Relaxed surfaces of Mg3YSb5Se6S6 (Cm)

Miller indices refer to the conventional cell with roughly a = 12.6 Å, b = 11.7 Å, c = 7.9 Å, beta = 103.7°. A slab's termination, or an adsorbate's site, needn't be the most stable one. Unless it was free, the lattice is the bulk crystal's, which may come from another functional.

A (001) slab (6 Mg, 12 S, 10 Sb, 12 Se and 2 Y atoms), relaxed in r2SCAN with the first 12 atoms held:
42
Lattice="8.6575 0 0 -0.7054 8.6288 0 0 0 28.0681" pbc="T T F"
Sb 0.424 2.261 12.015
Sb 3.22 5.011 11.972
Sb 5.733 8.022 12.015
Se 3.049 2.448 12.731
Se 5.761 5.391 12.731
Se -0.345 8.296 12.915
Se 5.689 0.052 15.153
Se 8.364 2.954 15.153
Se 2.242 5.912 15.195
Sb 2.183 3.33 15.901
Sb 4.811 6.181 15.901
Y 8.438 0.202 15.995
Se 4.555 1.175 7.607
Se 7.153 3.993 7.607
Se 0.994 7.063 7.606
Sb 0.939 4.486 8.297
Sb 3.557 7.328 8.297
Y 7.167 1.374 8.719
S 1.098 1.517 9.688
S 3.903 4.382 9.699
S 6.53 7.411 9.688
Mg 3.79 1.853 10.138
Mg 6.414 4.701 10.138
Mg 0.432 7.581 10.24
S 0.325 5.019 10.622
S 2.977 7.896 10.622
S 6.306 2.168 10.973
S 2.315 0.442 17.198
S 7.7 6.285 17.198
S 5.094 3.285 17.292
Mg 5.068 0.726 17.755
Mg 7.642 3.518 17.755
Mg 1.653 6.455 17.817
S 1.511 3.913 18.208
S 4.176 6.804 18.208
S 7.574 0.998 18.329
Sb 1.672 1.089 19.506
Sb 7.003 6.874 19.506
Sb 4.457 3.871 19.57
Se 4.26 1.307 20.273
Se 6.997 4.277 20.273
Se 0.886 7.162 20.3

A (10-1) slab (9 Mg, 18 S, 15 Sb, 18 Se and 3 Y atoms), relaxed in r2SCAN with the first 25 atoms held:
63
Lattice="11.7342 0 0 0 13.4346 0 0 0 25.6658" pbc="T T F"
Se 0 2.351 10.905
Se 1.974 5.847 11.249
Se 9.761 5.847 11.249
Se 5.867 5.987 11.205
S 4.002 9.271 11.424
S 7.733 9.271 11.424
S 0 9.177 11.489
Sb 3.928 4.965 12.744
Sb 7.806 4.965 12.744
Mg 1.915 8.07 12.82
Mg 9.819 8.07 12.82
Sb 0 11.238 12.83
Sb 3.917 11.422 12.758
Sb 7.817 11.422 12.758
Mg 5.867 8.153 12.908
Y 0 4.725 13.019
S 3.897 7.019 14.159
S 7.837 7.019 14.159
S 0 7.039 14.284
Se 2.001 10.325 14.359
Se 9.734 10.325 14.359
Se 5.867 10.505 14.46
Se 3.894 0.566 14.804
Se 7.841 0.566 14.804
Se 0 0.706 14.761
Se 0 11.092 7.555
Se 3.934 10.936 7.667
Se 7.8 10.936 7.667
S 5.867 0.888 7.766
S 1.902 1.019 7.857
S 9.833 1.019 7.857
Sb 5.867 2.892 9.042
Mg 3.881 13.258 9.027
Mg 7.853 13.258 9.027
Sb 1.938 10.139 9.119
Sb 9.796 10.139 9.119
Mg 0 13.272 9.088
Sb 1.958 3.011 9.164
Sb 9.777 3.011 9.164
Y 5.867 10.209 9.607
S 1.958 12.165 10.536
S 9.776 12.165 10.536
Se 3.926 2.163 10.707
Se 7.808 2.163 10.707
S 5.867 12.476 10.767
S 1.875 3.992 14.945
S 9.859 3.992 14.945
S 5.867 3.842 15.278
Sb 1.932 6.035 16.331
Sb 9.802 6.035 16.331
Y 5.867 12.919 16.275
Sb 1.923 13.295 16.39
Sb 9.811 13.295 16.39
Mg 0 2.922 16.545
Sb 5.867 5.904 16.573
Mg 4.117 2.695 16.816
Mg 7.618 2.695 16.816
S 1.945 1.797 17.779
S 9.79 1.797 17.779
S 5.867 1.308 18.001
Se 0 5.173 17.966
Se 3.838 5.055 18.056
Se 7.896 5.055 18.056

A (11-1) slab (6 Mg, 12 S, 10 Sb, 12 Se and 2 Y atoms), relaxed in r2SCAN with the first 17 atoms held:
42
Lattice="8.6575 0 0 -0.4625 10.6457 0 0 0 28.1915" pbc="T T F"
Sb 0.744 3.551 11.993
Sb 5.014 9.071 11.987
Se 6.777 4.189 12.37
S 2.103 10.081 12.83
Mg -0.452 10.637 13.133
S 6.127 0.516 13.181
Se 1.461 6.254 13.731
Sb 3.387 1.517 14.015
Sb 7.642 7.048 13.997
Se 0.807 2.346 14.46
S 4.731 7.94 14.96
Mg 2.212 8.482 15.105
S -0.322 9.106 15.223
Se 4.136 4.195 15.777
Sb 5.437 9.996 16.106
Y 1.387 4.896 16.268
Se 3.36 0.155 16.377
Se 2.622 1.641 7.774
Sb 0.245 2.477 8.287
S 5.867 3.404 8.867
S 0.974 4.561 9.149
Mg 3.434 3.936 9.27
Se 4.846 10.316 9.707
Sb 6.432 5.513 10.009
Y 2.701 0.462 10.29
Se 4.061 6.29 10.267
S 0.039 1.384 10.752
Mg 5.956 1.971 10.976
S 3.476 2.625 11.427
Se 7.593 8.42 11.676
S 7.572 6.081 16.855
Mg 4.897 6.433 17.102
S 2.374 7.087 17.524
Se 6.998 2.277 17.755
Sb 4.565 2.906 18.055
Sb 8.069 8.15 18.17
Se 5.543 8.714 18.483
S 1.309 3.89 18.823
Mg 7.476 4.556 18.895
S 5.031 5.034 19.249
Sb 2.14 5.972 19.744
Se 8.272 6.722 20.381
